Relaxed structures: Fm-3m BaO(100) on P4mm BaTiO3(100)

5 cells of BaO(100) on 5 of BaTiO3(100), with [03-1] along [02-1]; the film is strained by +3.5% and +1.9% in the plane and −1.5% along its normal. The learned potential PET-MAD placed the film on the substrate, for up to three pairs of terminations. DFT then relaxed up to 6 Å on each side of the interface, with the rest of the substrate held and the rest of the film rigid, and the same atoms of each slab alone.

The interface (60 Ba, 110 O and 25 Ti atoms), relaxed in r2SCAN+rVV10:
195
Lattice="-7.9523 4.0379 0 -3.9762 -8.0758 0 0 0 50.4" pbc="T T F"
Ba -3.967 -8.055 7.107
O -5.971 -6.108 7.061
Ba -7.943 -4.018 7.107
Ba -3.967 -4.018 7.107
O -9.947 -2.07 7.061
O -5.971 -2.07 7.061
O -1.995 -2.07 7.061
Ba -7.943 0.02 7.107
Ba -3.966 0.02 7.107
O -5.971 1.968 7.061
O -3.985 -6.096 8.972
Ti -5.949 -6.001 8.954
O -9.943 -4.107 8.964
O -5.966 -4.107 8.964
O -7.961 -2.058 8.972
O -3.985 -2.058 8.972
Ti -9.925 -1.964 8.954
Ti -5.949 -1.964 8.954
Ti -1.972 -1.964 8.954
O -9.943 -0.069 8.964
O -5.966 -0.069 8.964
O -1.99 -0.069 8.964
O -7.961 1.98 8.972
O -3.985 1.98 8.972
Ti -5.949 2.074 8.954
Ba -3.973 -8.062 11.012
O -5.966 -6.103 11.002
Ba -7.949 -4.024 11.012
Ba -3.973 -4.024 11.012
O -9.943 -2.065 11.002
O -5.966 -2.065 11.002
O -1.99 -2.065 11.002
Ba -7.949 0.014 11.012
Ba -3.973 0.014 11.012
O -5.966 1.973 11.002
O -3.976 -6.101 12.972
Ti -5.964 -5.989 12.972
O -9.94 -4.123 12.972
O -5.964 -4.123 12.972
O -7.952 -2.064 12.972
O -3.976 -2.063 12.972
Ti -9.94 -1.951 12.972
Ti -5.964 -1.951 12.972
Ti -1.988 -1.951 12.972
O -9.94 -0.085 12.972
O -5.964 -0.085 12.972
O -1.988 -0.085 12.972
O -7.952 1.974 12.972
O -3.976 1.974 12.972
Ti -5.964 2.087 12.972
Ba -3.976 -8.063 14.96
O -5.964 -6.101 14.96
Ba -7.952 -4.025 14.96
Ba -3.976 -4.025 14.96
O -9.94 -2.064 14.96
O -5.964 -2.063 14.96
O -1.988 -2.063 14.96
Ba -7.952 0.013 14.96
Ba -3.976 0.013 14.96
O -5.964 1.974 14.96
O -3.976 -6.101 16.948
Ti -5.964 -5.989 16.948
O -9.94 -4.123 16.948
O -5.964 -4.123 16.948
O -7.952 -2.064 16.948
O -3.976 -2.063 16.948
Ti -9.94 -1.951 16.948
Ti -5.964 -1.951 16.948
Ti -1.988 -1.951 16.948
O -9.94 -0.085 16.948
O -5.964 -0.085 16.948
O -1.988 -0.085 16.948
O -7.952 1.974 16.948
O -3.976 1.974 16.948
Ti -5.964 2.087 16.948
Ba -3.976 -8.063 18.936
O -5.964 -6.101 18.936
Ba -7.952 -4.025 18.936
Ba -3.976 -4.025 18.936
O -9.94 -2.064 18.936
O -5.964 -2.063 18.936
O -1.988 -2.063 18.936
Ba -7.952 0.013 18.936
Ba -3.976 0.013 18.936
O -5.964 1.974 18.936
O -3.949 -6.099 20.923
Ti -6.008 -5.976 20.94
O -9.934 -4.126 20.928
O -5.954 -4.123 20.927
O -7.924 -2.061 20.928
O -3.934 -2.067 20.935
Ti -9.987 -1.943 20.942
Ti -6.015 -1.944 20.941
Ti -2.028 -1.95 20.896
O -9.929 -0.08 20.933
O -5.953 -0.087 20.925
O -1.977 -0.101 20.933
O -7.934 1.971 20.933
O -3.951 1.974 20.928
Ti -6.006 2.093 20.941
Ba -3.984 -8.055 22.896
O -5.948 -6.098 22.896
Ba -7.968 -4.023 22.892
Ba -3.991 -4.031 22.898
O -9.936 -2.062 22.902
O -5.954 -2.058 22.9
Ba -7.958 0.008 22.902
Ba -3.996 0.016 22.894
O -5.957 1.972 22.902
O -1.974 -2.064 22.955
O -3.967 -6.089 24.935
O -9.941 -4.104 24.919
O -5.959 -4.085 24.907
O -7.953 -2.053 24.913
O -3.956 -2.059 24.948
Ti -2.011 -1.969 24.883
O -5.963 -0.074 24.94
O -1.99 -0.07 24.944
O -3.956 1.985 24.898
Ti -5.999 -5.963 24.96
Ti -9.956 -1.995 24.977
Ti -6.028 -1.977 24.968
O -9.931 -0.071 24.959
O -7.934 1.989 24.954
Ti -5.955 2.091 24.966
Ba -3.88 -4.019 26.789
Ba -3.987 -0.108 26.781
Ba -0.135 0.023 26.793
Ba -7.95 0.141 26.807
O -5.97 -6.019 26.854
Ba -7.96 -4.033 26.863
O -9.941 -2.135 26.86
O -6.018 -2.073 26.857
O -1.979 -2.05 26.904
O -5.871 1.976 26.854
Ba -1.988 -2.021 29.743
Ba -5.335 -4.833 29.794
O -7.95 -4.041 29.795
Ba -10.561 -3.247 29.788
Ba -7.192 -1.38 29.796
Ba -4.731 1.372 29.79
O -5.157 -7.386 29.85
O -2.787 -4.731 29.852
O -4.653 -1.176 29.855
O -7.272 1.168 29.85
O -5.165 -4.445 32.455
Ba -7.949 -4.041 32.455
O -10.732 -3.638 32.455
O -1.984 -2.022 32.455
Ba -4.768 -1.619 32.455
O -7.551 -1.215 32.455
Ba -10.334 -0.811 32.455
Ba -1.587 0.804 32.455
O -4.37 1.208 32.455
Ba -7.153 1.612 32.455
Ba -5.165 -4.445 35.173
O -7.949 -4.041 35.173
Ba -10.732 -3.638 35.173
Ba -1.984 -2.022 35.173
O -4.768 -1.619 35.173
Ba -7.551 -1.215 35.173
O -10.334 -0.811 35.173
O -1.587 0.804 35.173
Ba -4.37 1.208 35.173
O -7.153 1.612 35.173
O -5.165 -4.445 37.891
Ba -7.949 -4.041 37.891
O -10.732 -3.638 37.891
O -1.984 -2.022 37.891
Ba -4.768 -1.619 37.891
O -7.551 -1.215 37.891
Ba -10.334 -0.811 37.891
Ba -1.587 0.804 37.891
O -4.37 1.208 37.891
Ba -7.153 1.612 37.891
Ba -5.162 -4.441 40.626
Ba -10.729 -3.634 40.626
Ba -1.981 -2.019 40.626
Ba -7.548 -1.211 40.626
Ba -4.367 1.212 40.626
O -2.397 -4.855 40.682
O -7.964 -4.047 40.682
O -4.783 -1.625 40.682
O -1.602 0.798 40.682
O -7.168 1.606 40.682
O -5.172 -4.467 43.18
O -10.739 -3.66 43.18
O -1.991 -2.044 43.18
O -7.558 -1.237 43.18
O -4.377 1.186 43.18
Ba -7.951 -4.045 43.295
Ba -4.77 -1.623 43.295
Ba -10.336 -0.815 43.295
Ba -1.589 0.8 43.295
Ba -7.156 1.608 43.295

The strained slab of Fm-3m BaO(100) alone (35 Ba and 35 O atoms), relaxed in r2SCAN+rVV10:
70
Lattice="-7.9523 4.0379 0 -3.9762 -8.0758 0 0 0 30.24" pbc="T T F"
Ba -5.547 -7.226 7.012
Ba -2.367 -4.802 7.013
Ba -7.934 -3.995 7.013
Ba -4.752 -1.573 7.013
Ba -7.138 1.656 7.013
O -5.223 -4.602 7.131
O -10.79 -3.793 7.131
O -2.045 -2.178 7.131
O -7.611 -1.371 7.13
O -4.43 1.052 7.131
O -5.56 -7.269 9.613
O -7.944 -4.038 9.613
O -4.764 -1.616 9.613
O -10.33 -0.809 9.614
O -7.149 1.615 9.613
Ba -5.153 -4.409 9.679
Ba -10.719 -3.6 9.678
Ba -1.972 -1.984 9.679
Ba -7.539 -1.179 9.679
Ba -4.358 1.246 9.678
Ba -5.556 -7.258 12.407
O -5.158 -4.432 12.407
Ba -7.942 -4.028 12.407
O -10.725 -3.624 12.407
O -1.977 -2.009 12.407
Ba -4.761 -1.605 12.407
O -7.544 -1.201 12.407
Ba -10.327 -0.798 12.407
O -4.363 1.221 12.407
Ba -7.146 1.625 12.407
O -5.556 -7.258 15.125
Ba -5.158 -4.432 15.125
O -7.942 -4.028 15.125
Ba -10.725 -3.624 15.125
Ba -1.977 -2.009 15.125
O -4.761 -1.605 15.125
Ba -7.544 -1.201 15.125
O -10.327 -0.798 15.125
Ba -4.363 1.221 15.125
O -7.146 1.625 15.125
Ba -5.556 -7.258 17.843
O -5.158 -4.432 17.843
Ba -7.942 -4.028 17.843
O -10.725 -3.624 17.843
O -1.977 -2.009 17.843
Ba -4.761 -1.605 17.843
O -7.544 -1.201 17.843
Ba -10.327 -0.798 17.843
O -4.363 1.221 17.843
Ba -7.146 1.625 17.843
O -5.571 -7.264 20.635
O -2.39 -4.841 20.635
Ba -5.155 -4.428 20.578
O -7.957 -4.034 20.635
Ba -10.722 -3.62 20.578
Ba -1.975 -2.005 20.578
O -4.776 -1.611 20.635
Ba -7.541 -1.198 20.578
Ba -4.36 1.225 20.578
O -7.162 1.619 20.635
O -5.165 -4.454 23.132
O -10.732 -3.646 23.132
O -1.984 -2.031 23.132
O -7.551 -1.223 23.132
O -4.37 1.199 23.132
Ba -5.558 -7.262 23.248
Ba -7.944 -4.032 23.248
Ba -4.763 -1.609 23.248
Ba -10.33 -0.802 23.248
Ba -7.149 1.621 23.248
